Relaxed surfaces of Be11Pd13Ga2 (Immm)

Miller indices refer to the conventional cell with roughly a = 4.0 Å, b = 53.3 Å, c = 2.8 Å. A slab's termination, or an adsorbate's site, needn't be the most stable one. Unless it was free, the lattice is the bulk crystal's, which may come from another functional.

A (010) slab (11 Be, 2 Ga and 13 Pd atoms), relaxed in RPBE:
26
Lattice="2.919 0 0 0 4.0189 0 0 0 39.5955" pbc="T T F"
Ga 0 0 7.356
Pd 1.46 2.009 7.873
Pd 1.46 0 9.922
Be 0 2.009 9.852
Be 0 0 11.853
Pd 1.46 2.009 11.87
Be 0 2.009 13.84
Pd 1.46 0 13.853
Be 0 0 15.83
Pd 1.46 2.009 15.833
Pd 1.46 0 17.816
Be 0 2.009 17.813
Be 0 0 19.798
Pd 1.46 2.009 19.798
Pd 1.46 0 21.78
Be 0 2.009 21.782
Be 0 0 23.766
Pd 1.46 2.009 23.763
Pd 1.46 0 25.743
Be 0 2.009 25.756
Be 0 0 27.743
Pd 1.46 2.009 27.726
Pd 1.46 0 29.674
Be 0 2.009 29.744
Pd 1.46 2.009 31.723
Ga 0 0 32.239
